Relaxed structures from a DFT study of C on Ga's site at the coherent twin boundary on (111) in GaSb (F-43m)

They can include metastable forms and reference structures, such as a clean host or a free molecule. Learned potentials proposed many of the starting structures, and made any amorphous part.

A guest at one site (CGa119Sb120, charge +1), relaxed in r2SCAN:
240
Lattice="13.009 -7.5107 0 0 15.0215 0 0 0 35.4334" pbc="T T T"
Ga 8.672 0 0.001
Ga 4.336 7.51 0.001
Sb 6.502 -3.755 2.646
Sb 10.838 -3.755 2.642
Sb 0 -0.001 2.64
Sb 4.338 0.001 2.642
Sb 2.17 3.756 2.642
Sb 6.507 3.756 2.646
Sb 10.841 3.752 2.642
Sb 0 7.508 2.647
Sb 8.67 7.511 2.642
Sb 2.168 11.263 2.642
Sb 8.672 -0.001 2.667
Sb 4.336 7.51 2.667
Ga 8.671 -5.007 3.526
Ga 2.17 -1.253 3.516
Ga 6.498 -1.255 3.541
Ga 10.847 -1.256 3.541
Ga 0 2.505 3.516
Ga 4.338 2.504 3.526
Ga 8.674 2.51 3.541
Ga 2.163 6.254 3.541
Ga 6.511 6.256 3.541
Ga 10.839 6.258 3.516
Ga 0 10.012 3.526
Ga 4.336 10.021 3.541
Sb 8.668 -5.005 6.184
Sb 2.166 -1.251 6.174
Sb 6.491 -1.254 6.204
Sb 10.85 -1.264 6.204
Sb 0 2.5 6.174
Sb 4.341 2.506 6.184
Sb 8.678 2.517 6.204
Sb 2.16 6.247 6.204
Sb 6.519 6.257 6.204
Sb 10.844 6.26 6.174
Sb 0 10.009 6.184
Sb 4.331 10.027 6.204
Ga 10.842 -6.259 7.051
Ga 4.313 -2.489 7.115
Ga 8.667 -2.501 7.073
Ga 10.843 1.245 7.074
Ga 2.169 1.252 7.051
Ga 6.51 1.256 7.074
Ga 0.001 4.979 7.115
Ga 4.343 5.009 7.074
Ga 8.698 5.022 7.115
Ga 2.168 8.756 7.074
Ga 6.5 8.767 7.073
Ga 0.001 12.518 7.051
Sb 10.83 -6.254 9.728
Sb 8.659 -2.501 9.749
Sb 10.845 1.238 9.749
Sb 2.178 1.257 9.728
Sb 6.514 1.262 9.749
Sb 4.35 5.01 9.749
Sb 2.164 8.749 9.749
Sb 6.495 8.773 9.749
Sb 0 12.506 9.728
Sb 4.288 -2.476 9.814
Sb 0 4.951 9.814
Sb 8.721 5.034 9.814
Ga 8.664 -5.003 10.627
Ga 10.838 -1.269 10.639
Ga 6.49 -1.243 10.64
Ga 4.344 2.508 10.628
Ga 8.688 2.509 10.64
Ga 2.169 6.242 10.64
Ga 6.517 6.269 10.64
Ga -0.001 10.004 10.627
Ga 4.32 10.02 10.64
Ga 2.088 -1.207 10.682
Ga -0.001 2.411 10.682
Ga 10.919 6.304 10.683
Sb 8.649 -4.992 13.277
Sb 10.853 -1.317 13.287
Sb 6.441 -1.228 13.287
Sb 4.363 2.518 13.277
Sb 8.725 2.548 13.287
Sb 2.157 6.192 13.287
Sb 6.569 6.283 13.287
Sb 0.001 9.986 13.277
Sb 4.286 10.057 13.287
Sb 1.897 -1.094 13.391
Sb 0.001 2.19 13.391
Sb 11.113 6.416 13.391
Ga 10.851 -3.85 14.19
Ga 6.476 -3.739 14.171
C -0.001 0 14.163
Ga 4.249 0.039 14.191
Ga 8.672 0 14.17
Ga 2.159 3.66 14.191
Ga 6.534 3.772 14.171
Ga 10.919 3.81 14.191
Ga 0 7.477 14.171
Ga 4.336 7.51 14.17
Ga 8.76 7.55 14.19
Ga 2.091 11.322 14.19
Sb 0.001 0.001 16.48
Sb 6.501 -3.752 16.82
Sb 10.836 -3.744 16.827
Sb 4.35 0 16.827
Sb 8.674 0.001 16.819
Sb 10.835 3.746 16.827
Sb 2.174 3.767 16.827
Sb 6.51 3.759 16.82
Sb 0.001 7.506 16.82
Sb 4.337 7.511 16.819
Sb 8.661 7.511 16.827
Sb 2.176 11.256 16.827
Ga 10.86 -6.269 17.603
Ga 2.15 1.241 17.603
Ga 0.001 12.54 17.603
Ga 4.337 -2.504 17.713
Ga 8.661 -2.498 17.71
Ga 10.842 1.24 17.71
Ga 6.516 1.259 17.71
Ga 0 5.009 17.713
Ga 4.348 5.014 17.71
Ga 8.672 5.007 17.713
Ga 2.168 8.75 17.71
Ga 6.494 8.77 17.71
Sb 10.878 -6.28 20.283
Sb 2.131 1.231 20.283
Sb 0 12.562 20.284
Sb 4.336 -2.503 20.36
Sb 8.676 -2.503 20.356
Sb 6.503 1.249 20.356
Sb 10.839 1.255 20.356
Sb 0 5.007 20.36
Sb 4.333 5.008 20.356
Sb 8.673 5.007 20.36
Sb 2.17 8.765 20.356
Sb 6.506 8.76 20.356
Ga 8.699 -5.022 21.197
Ga 6.505 -1.255 21.244
Ga 2.163 -1.249 21.226
Ga 10.842 -1.249 21.244
Ga 0 2.498 21.226
Ga 4.31 2.489 21.197
Ga 8.669 2.504 21.244
Ga 2.166 6.261 21.244
Ga 6.503 6.256 21.244
Ga 10.845 6.262 21.226
Ga 0 10.045 21.197
Ga 4.339 10.015 21.244
Sb 8.688 -5.016 23.86
Sb 6.505 -1.253 23.892
Sb 10.841 -1.251 23.892
Sb 2.163 -1.249 23.879
Sb 0 2.498 23.879
Sb 4.32 2.495 23.86
Sb 8.671 2.503 23.892
Sb 2.167 6.26 23.892
Sb 6.503 6.258 23.892
Sb 10.845 6.261 23.879
Sb 0 10.032 23.86
Sb 4.337 10.014 23.892
Ga 6.515 -3.763 24.764
Ga 10.842 -3.759 24.773
Ga -0.001 0 24.78
Ga 4.331 -0.001 24.773
Ga 8.672 0 24.781
Ga 6.491 3.748 24.765
Ga 2.164 3.752 24.773
Ga 10.841 3.759 24.773
Ga -0.001 7.524 24.765
Ga 4.335 7.51 24.781
Ga 8.675 7.51 24.773
Ga 2.166 11.27 24.773
Sb 6.51 -3.759 27.44
Sb 10.841 -3.757 27.446
Sb 4.334 0 27.446
Sb 2.167 3.754 27.446
Sb 6.498 3.752 27.441
Sb 10.841 3.756 27.446
Sb 0 7.518 27.441
Sb 8.674 7.511 27.446
Sb 2.167 11.267 27.446
Sb -0.001 0 27.451
Sb 8.672 0 27.451
Sb 4.336 7.511 27.451
Ga 8.674 -5.008 28.341
Ga 2.168 -1.252 28.338
Ga 6.504 -1.254 28.334
Ga 10.844 -1.251 28.334
Ga 0 2.504 28.338
Ga 4.335 2.503 28.341
Ga 8.671 2.506 28.334
Ga 2.166 6.26 28.334
Ga 6.505 6.257 28.334
Ga 10.841 6.259 28.338
Ga 0 10.017 28.341
Ga 4.339 10.016 28.334
Sb 6.502 -1.253 30.989
Sb 10.841 -1.253 30.989
Sb -0.001 2.503 30.992
Sb 4.336 2.503 30.995
Sb 8.671 2.504 30.989
Sb 2.166 6.258 30.989
Sb 6.504 6.257 30.989
Sb 10.839 6.258 30.992
Sb -0.001 10.012 30.995
Sb 4.335 10.015 30.989
Sb 8.67 10.014 30.995
Sb 2.167 13.769 30.992
Ga 10.84 -6.259 31.876
Ga 4.336 -2.504 31.876
Ga 8.672 -2.502 31.877
Ga 10.838 1.25 31.877
Ga 2.168 1.251 31.876
Ga 6.506 1.25 31.877
Ga -0.001 5.007 31.876
Ga 4.336 5.009 31.877
Ga 8.672 5.006 31.876
Ga 2.169 8.76 31.877
Ga 6.501 8.761 31.877
Ga -0.001 12.517 31.876
Sb 10.839 -6.259 34.534
Sb 4.335 -2.504 34.533
Sb 8.67 -2.501 34.537
Sb 10.838 1.248 34.537
Sb 2.168 1.252 34.534
Sb 6.507 1.251 34.537
Sb -0.001 5.006 34.533
Sb 4.337 5.01 34.537
Sb 8.672 5.006 34.533
Sb 2.169 8.759 34.537
Sb 6.5 8.761 34.537
Sb -0.001 12.516 34.534
Ga 6.503 -3.755 35.42
Ga 10.839 -3.755 35.417
Ga 0 0 35.415
Ga 4.338 0 35.417
Ga 2.169 3.756 35.417
Ga 6.505 3.755 35.42
Ga 10.84 3.753 35.417
Ga 0 7.509 35.42
Ga 8.671 7.511 35.417
Ga 2.168 11.264 35.417

A guest at one site (CGa119Sb120, charge +1), relaxed in r2SCAN:
240
Lattice="13.009 -7.5107 0 0 15.0215 0 0 0 35.4334" pbc="T T T"
Ga 10.918 -3.81 0.013
Ga 4.249 -0.039 0.013
Ga 2.09 3.701 0.013
Ga 10.85 3.852 0.013
Ga 8.761 7.472 0.013
Ga 2.158 11.362 0.013
Sb -0.001 0 2.306
Sb 6.508 -3.758 2.643
Sb 10.834 -3.745 2.65
Sb 4.348 0 2.65
Sb 8.672 0 2.64
Sb 10.835 3.744 2.649
Sb 2.174 3.766 2.65
Sb 6.5 3.753 2.643
Sb 0 7.516 2.643
Sb 4.336 7.51 2.64
Sb 8.659 7.511 2.65
Sb 2.174 11.255 2.65
Ga 2.15 -1.241 3.426
Ga 0 2.482 3.426
Ga 10.858 6.269 3.426
Ga 8.672 -5.006 3.533
Ga 6.515 -1.259 3.532
Ga 10.841 -1.238 3.532
Ga 4.337 2.504 3.533
Ga 8.661 2.497 3.532
Ga 2.167 6.272 3.532
Ga 6.493 6.252 3.532
Ga 0 10.014 3.533
Ga 4.348 10.008 3.532
Sb 2.131 -1.231 6.105
Sb 0 2.46 6.105
Sb 10.878 6.28 6.105
Sb 8.673 -5.008 6.179
Sb 10.838 -1.255 6.177
Sb 6.504 -1.249 6.177
Sb 4.336 2.503 6.178
Sb 8.677 2.502 6.177
Sb 2.171 6.256 6.177
Sb 6.505 6.262 6.177
Sb 0 10.014 6.178
Sb 4.333 10.013 6.177
Ga 4.311 -2.489 7.021
Ga 0.001 4.977 7.021
Ga 8.699 5.022 7.02
Ga 10.846 -6.262 7.052
Ga 8.67 -2.505 7.069
Ga 2.165 1.249 7.051
Ga 10.845 1.25 7.069
Ga 6.506 1.255 7.069
Ga 4.341 5.005 7.069
Ga 2.166 8.76 7.069
Ga 6.505 8.766 7.069
Ga 0.001 12.523 7.052
Sb 10.845 -6.262 9.724
Sb 4.323 -2.497 9.703
Sb 8.671 -2.505 9.736
Sb 2.165 1.248 9.723
Sb 10.843 1.248 9.736
Sb 6.506 1.253 9.736
Sb 0.001 4.99 9.703
Sb 4.34 5.006 9.736
Sb 8.687 5.014 9.703
Sb 2.167 8.759 9.736
Sb 6.504 8.764 9.736
Sb 0.001 12.521 9.723
Ga 6.495 -1.255 10.613
Ga 10.847 -1.261 10.613
Ga 0 2.499 10.62
Ga 4.333 2.5 10.618
Ga 8.676 2.512 10.613
Ga 2.162 6.25 10.613
Ga 6.514 6.256 10.613
Ga 10.843 6.259 10.62
Ga 0 10.016 10.618
Ga 4.333 10.022 10.613
Ga 8.676 10.011 10.618
Ga 2.165 13.77 10.62
Sb 8.677 -5.009 13.271
Sb 2.17 -1.252 13.272
Sb 6.502 -1.255 13.267
Sb 10.847 -1.255 13.267
Sb 0.002 2.503 13.272
Sb 4.336 2.502 13.271
Sb 8.674 2.508 13.267
Sb 2.166 6.256 13.267
Sb 6.51 6.256 13.267
Sb 10.843 6.258 13.272
Sb 0.002 10.016 13.271
Sb 4.338 10.018 13.267
Ga 8.674 -0.001 14.145
Ga 4.337 7.51 14.145
Ga 6.507 -3.757 14.157
Ga 10.842 -3.756 14.158
Ga 0.001 -0.001 14.157
Ga 4.337 -0.001 14.158
Ga 2.169 3.754 14.158
Ga 6.504 3.754 14.157
Ga 10.842 3.755 14.158
Ga 0.001 7.512 14.157
Ga 8.674 7.509 14.158
Ga 2.169 11.266 14.158
Sb 6.507 -3.757 16.814
Sb 10.842 -3.755 16.815
Sb 0.001 0 16.813
Sb 4.338 -0.001 16.815
Sb 8.674 0 16.805
Sb 2.169 3.755 16.815
Sb 6.504 3.754 16.814
Sb 10.842 3.755 16.815
Sb 0.001 7.512 16.814
Sb 4.338 7.51 16.805
Sb 8.674 7.51 16.815
Sb 2.17 11.266 16.815
Ga 10.842 -6.26 17.699
Ga 4.338 -2.505 17.699
Ga 8.674 -2.502 17.699
Ga 6.507 1.249 17.699
Ga 2.169 1.251 17.699
Ga 10.839 1.251 17.699
Ga 0.001 5.008 17.699
Ga 4.336 5.009 17.699
Ga 8.672 5.006 17.699
Ga 2.171 8.761 17.699
Ga 6.504 8.76 17.699
Ga 0.001 12.518 17.699
Sb 10.842 -6.259 20.357
Sb 4.338 -2.505 20.357
Sb 8.675 -2.501 20.358
Sb 6.506 1.249 20.358
Sb 2.168 1.251 20.357
Sb 10.839 1.252 20.358
Sb 0.001 5.009 20.357
Sb 4.335 5.009 20.358
Sb 8.672 5.006 20.357
Sb 2.171 8.763 20.358
Sb 6.504 8.76 20.358
Sb 0.001 12.518 20.357
Ga 8.672 -5.007 21.237
Ga 2.17 -1.253 21.24
Ga 6.504 -1.255 21.246
Ga 10.843 -1.251 21.246
Ga 0 2.505 21.24
Ga 4.337 2.503 21.237
Ga 8.67 2.505 21.246
Ga 2.166 6.26 21.246
Ga 6.504 6.256 21.246
Ga 10.839 6.258 21.24
Ga 0 10.013 21.237
Ga 4.339 10.015 21.246
Sb 8.674 -5.008 23.895
Sb 2.17 -1.253 23.898
Sb 6.506 -1.257 23.905
Sb 10.845 -1.248 23.905
Sb 0 2.506 23.898
Sb 4.335 2.503 23.895
Sb 8.668 2.506 23.905
Sb 2.164 6.263 23.905
Sb 6.504 6.254 23.905
Sb 10.839 6.258 23.898
Sb 0 10.017 23.895
Sb 4.341 10.016 23.905
Ga 6.513 -3.761 24.802
Ga 10.839 -3.755 24.786
Ga -0.001 0 24.776
Ga 4.337 0.001 24.786
Ga 8.672 0 24.786
Ga 6.494 3.75 24.802
Ga 2.169 3.756 24.786
Ga 10.841 3.754 24.786
Ga -0.001 7.522 24.802
Ga 4.336 7.511 24.786
Ga 8.671 7.512 24.786
Ga 2.167 11.265 24.786
Sb 6.527 -3.767 27.487
Sb 10.841 -3.749 27.465
Sb 0 0.001 27.452
Sb 4.341 -0.002 27.464
Sb 8.673 0.001 27.461
Sb 6.481 3.743 27.487
Sb 2.168 3.762 27.464
Sb 10.836 3.754 27.465
Sb 0 7.538 27.487
Sb 4.336 7.512 27.461
Sb 8.668 7.509 27.465
Sb 2.173 11.264 27.465
Ga 2.17 -1.251 28.329
Ga 0 2.506 28.329
Ga 10.84 6.26 28.329
Ga 8.702 -5.023 28.391
Ga 6.511 -1.257 28.35
Ga 10.844 -1.242 28.35
Ga 4.307 2.488 28.391
Ga 8.664 2.503 28.351
Ga 2.166 6.269 28.35
Ga 6.499 6.254 28.351
Ga 0 10.05 28.391
Ga 4.346 10.014 28.351
Sb 2.177 -1.257 30.985
Sb 6.513 -1.259 31.005
Sb 10.842 -1.238 31.005
Sb -0.001 2.516 30.985
Sb 8.66 2.5 31.005
Sb 2.165 6.272 31.005
Sb 6.493 6.252 31.005
Sb 10.829 6.254 30.985
Sb 4.347 10.011 31.005
Sb 8.718 -5.033 31.068
Sb 4.289 2.478 31.068
Sb -0.001 10.069 31.068
Ga 10.919 -6.303 31.935
Ga 4.344 -2.507 31.877
Ga 8.686 -2.509 31.892
Ga 2.089 1.208 31.935
Ga 6.491 1.244 31.892
Ga 10.839 1.268 31.892
Ga -0.001 5.018 31.878
Ga 4.322 5.002 31.892
Ga 8.663 5.003 31.878
Ga 2.169 8.779 31.892
Ga 6.517 8.755 31.892
Ga 0 12.61 31.935
Sb 4.36 -2.518 34.531
Sb 8.723 -2.546 34.542
Sb 13.008 -2.475 34.531
Sb 6.44 1.23 34.542
Sb 10.852 1.319 34.542
Sb 4.284 4.964 34.542
Sb 8.647 4.993 34.531
Sb 6.568 8.74 34.542
Sb 2.156 8.829 34.542
Sb 11.113 -6.416 34.648
Sb 1.895 1.095 34.648
Sb -0.001 12.834 34.647
Ga 6.533 -3.771 35.427
C 0.001 0.001 35.423
Ga 8.673 0.002 35.425
Ga 6.476 3.74 35.427
Ga 0 7.544 35.427
Ga 4.337 7.512 35.425
